Relaxed structures: Fm-3m CaF2(110) on Pn-3m Ag2O(110)

3 cells of CaF2(110) on 2 of Ag2O(110), with [1-1-2] along [1-10]; the film is strained by +0.6% and +0.6% in the plane and −0.5% along its normal. The learned potential PET-MAD placed the film on the substrate, for up to three pairs of terminations. DFT then relaxed up to 6 Å on each side of the interface, with the rest of the substrate held and the rest of the film rigid, and the same atoms of each slab alone.

The interface (56 Ag, 30 Ca, 60 F and 28 O atoms), relaxed in r2SCAN+rVV10:
174
Lattice="0 6.6872 0 -9.4571 0 0 0 0 53.76" pbc="T T F"
Ag -7.308 0.013 6.722
Ag -2.579 0.013 6.722
O -9.364 0.017 7.391
O -4.635 0.017 7.391
O -6.927 3.36 7.479
O -2.198 3.36 7.479
Ag -5.609 1.828 7.668
Ag -0.881 1.828 7.668
Ag -5.596 4.883 7.656
Ag -0.867 4.883 7.656
Ag -8.107 3.36 9.138
Ag -3.379 3.36 9.138
Ag -8.45 0.007 9.302
Ag -3.721 0.007 9.302
Ag -5.864 1.687 10.84
Ag -1.135 1.687 10.84
O -9.372 3.356 10.785
O -4.643 3.356 10.785
Ag -5.866 5.024 10.847
Ag -1.137 5.024 10.847
O -7.077 0.013 10.869
O -2.348 0.013 10.869
Ag -8.275 0 12.521
Ag -3.546 0 12.521
Ag -8.275 3.344 12.521
Ag -3.546 3.344 12.521
O -4.729 0 14.193
O 0 0 14.193
Ag -5.911 1.672 14.193
Ag -1.182 1.672 14.193
O -7.093 3.344 14.193
O -2.364 3.344 14.193
Ag -5.911 5.015 14.193
Ag -1.182 5.015 14.193
Ag -8.275 0 15.865
Ag -3.546 0 15.865
Ag -8.275 3.344 15.865
Ag -3.546 3.344 15.865
O -7.093 0 17.537
O -2.364 0 17.537
Ag -5.911 1.672 17.537
Ag -1.182 1.672 17.537
O -4.729 3.344 17.537
O 0 3.344 17.537
Ag -5.911 5.015 17.537
Ag -1.182 5.015 17.537
Ag -8.275 0 19.209
Ag -3.546 0 19.209
Ag -8.275 3.344 19.209
Ag -3.546 3.344 19.209
O -4.729 0 20.88
O 0 0 20.88
Ag -5.911 1.672 20.88
Ag -1.182 1.672 20.88
O -7.093 3.344 20.88
O -2.364 3.344 20.88
Ag -5.911 5.015 20.88
Ag -1.182 5.015 20.88
Ag -8.275 0 22.552
Ag -3.546 0 22.552
Ag -8.275 3.344 22.552
Ag -3.546 3.344 22.552
Ag -1.167 1.509 24.201
Ag -6.002 1.772 24.183
O -4.757 3.438 24.183
Ag -1.216 4.831 24.241
Ag -5.933 5.134 24.195
O -2.406 6.527 24.24
O -7.201 0.08 24.294
O -9.403 3.183 24.263
Ag -3.388 3.243 25.756
Ag -8.608 6.487 25.819
Ag -3.654 0.216 25.86
Ag -8.167 3.426 25.922
Ag -5.696 2.336 27.114
Ag -1.306 1.393 27.241
Ag -6.147 5.794 27.238
Ag -1.014 4.379 27.296
O -7.041 3.91 27.574
O -0.188 6.335 27.635
O -4.647 0.572 27.651
O -2.608 2.976 27.685
Ag -3.653 5.015 27.919
Ag -7.957 1.222 28.129
Ca -3.741 1.686 29.701
F -6.301 1.776 29.768
F -9.314 3.936 29.801
F -4.663 3.879 29.792
F -2.917 6.128 29.824
F -1.403 1.561 29.877
Ca -7.006 3.976 29.91
F -7.736 6.16 29.857
Ca -0.6 6.113 29.971
F -4.577 0.602 31.615
Ca -6.918 0.605 31.706
F -3.016 2.812 31.652
Ca -0.655 2.789 31.669
Ca -3.801 5.025 31.679
F -6.143 5.065 31.75
F -9.267 0.574 31.777
F -7.753 2.819 31.752
F -1.436 5.006 31.776
F -6.135 1.697 33.611
Ca -3.787 1.696 33.584
F -1.444 1.69 33.607
F -9.304 3.925 33.629
Ca -6.947 3.928 33.634
F -4.573 3.912 33.608
F -7.726 6.147 33.632
Ca -0.638 6.147 33.643
F -3.025 6.164 33.597
F -9.303 0.585 35.517
Ca -6.944 0.58 35.517
F -4.583 0.575 35.517
F -7.736 2.804 35.517
F -2.999 2.814 35.517
Ca -0.639 2.809 35.517
F -6.151 5.043 35.517
Ca -3.791 5.038 35.517
F -1.431 5.033 35.517
F -6.151 1.7 37.426
Ca -3.791 1.694 37.426
F -1.431 1.69 37.426
F -9.303 3.929 37.426
Ca -6.944 3.923 37.426
F -4.583 3.919 37.426
F -7.736 6.148 37.426
F -2.999 6.158 37.426
Ca -0.639 6.152 37.426
F -9.303 0.585 39.335
Ca -6.944 0.58 39.335
F -4.583 0.575 39.335
F -7.736 2.804 39.335
F -2.999 2.814 39.335
Ca -0.639 2.809 39.335
F -6.151 5.043 39.335
Ca -3.791 5.038 39.335
F -1.431 5.033 39.335
F -6.151 1.7 41.244
Ca -3.791 1.694 41.244
F -1.431 1.69 41.244
F -9.303 3.929 41.244
Ca -6.944 3.923 41.244
F -4.583 3.919 41.244
F -7.736 6.148 41.244
F -2.999 6.158 41.244
Ca -0.639 6.152 41.244
Ca -6.944 0.579 43.125
Ca -0.639 2.808 43.125
Ca -3.791 5.037 43.125
F -9.305 0.583 43.163
F -4.58 0.578 43.162
F -7.732 2.807 43.162
F -3 2.812 43.163
F -6.152 5.041 43.163
F -1.427 5.036 43.162
F -6.146 1.702 45.034
F -1.433 1.682 45.035
F -9.298 3.931 45.034
F -4.586 3.911 45.035
F -7.738 6.14 45.035
F -2.994 6.161 45.034
Ca -3.79 1.691 45.142
Ca -6.943 3.921 45.142
Ca -0.638 6.15 45.142
Ca -6.942 0.577 46.798
Ca -0.637 2.806 46.798
Ca -3.79 5.035 46.798
F -4.623 0.514 46.978
F -9.26 0.641 46.986
F -7.775 2.743 46.978
F -2.955 2.87 46.986
F -1.471 4.972 46.978
F -6.108 5.099 46.986

The strained slab of Fm-3m CaF2(110) alone (30 Ca and 60 F atoms), relaxed in r2SCAN+rVV10:
90
Lattice="0 6.6872 0 -9.4571 0 0 0 0 30.24" pbc="T T F"
F -1.469 1.62 6.537
F -6.113 1.739 6.536
F -4.621 3.849 6.537
F -9.265 3.968 6.536
F -7.773 6.078 6.537
F -2.961 6.197 6.536
Ca -3.791 1.679 6.701
Ca -6.943 3.909 6.701
Ca -0.638 6.137 6.701
Ca -6.943 0.565 8.369
Ca -0.639 2.794 8.37
Ca -3.791 5.023 8.37
F -9.301 0.575 8.47
F -4.585 0.556 8.47
F -7.738 2.785 8.47
F -2.996 2.804 8.471
F -6.149 5.033 8.471
F -1.433 5.014 8.47
F -6.154 1.683 10.345
F -1.429 1.677 10.345
F -9.306 3.912 10.345
F -4.582 3.906 10.345
F -7.734 6.135 10.345
F -3.002 6.141 10.345
Ca -3.792 1.68 10.379
Ca -6.944 3.909 10.379
Ca -0.639 6.138 10.379
F -9.305 0.571 12.257
Ca -6.945 0.565 12.257
F -4.584 0.561 12.257
F -7.737 2.79 12.257
F -3 2.8 12.257
Ca -0.64 2.794 12.257
F -6.152 5.029 12.257
Ca -3.792 5.024 12.257
F -1.432 5.019 12.257
F -6.152 1.685 14.166
Ca -3.792 1.68 14.166
F -1.432 1.675 14.166
F -9.305 3.915 14.166
Ca -6.945 3.909 14.166
F -4.584 3.905 14.166
F -7.737 6.134 14.166
F -3 6.144 14.166
Ca -0.64 6.138 14.166
F -9.305 0.571 16.075
Ca -6.945 0.565 16.075
F -4.584 0.561 16.075
F -7.737 2.79 16.075
F -3 2.8 16.075
Ca -0.64 2.794 16.075
F -6.152 5.029 16.075
Ca -3.792 5.024 16.075
F -1.432 5.019 16.075
F -6.152 1.685 17.984
Ca -3.792 1.68 17.984
F -1.432 1.675 17.984
F -9.305 3.915 17.984
Ca -6.945 3.909 17.984
F -4.584 3.905 17.984
F -7.737 6.134 17.984
F -3 6.144 17.984
Ca -0.64 6.138 17.984
F -9.306 0.569 19.903
Ca -6.944 0.565 19.865
F -4.58 0.564 19.902
F -7.733 2.793 19.902
F -3.001 2.798 19.903
Ca -0.64 2.794 19.865
F -6.153 5.027 19.903
Ca -3.792 5.023 19.865
F -1.428 5.022 19.902
F -6.147 1.688 21.774
F -1.434 1.668 21.776
F -9.299 3.917 21.774
F -4.587 3.897 21.776
F -7.739 6.126 21.776
F -2.995 6.146 21.774
Ca -3.791 1.677 21.882
Ca -6.944 3.906 21.882
Ca -0.639 6.136 21.882
Ca -6.943 0.563 23.538
Ca -0.638 2.792 23.538
Ca -3.791 5.021 23.538
F -4.624 0.5 23.718
F -9.261 0.627 23.726
F -7.776 2.729 23.718
F -2.956 2.856 23.726
F -1.472 4.958 23.718
F -6.109 5.085 23.726
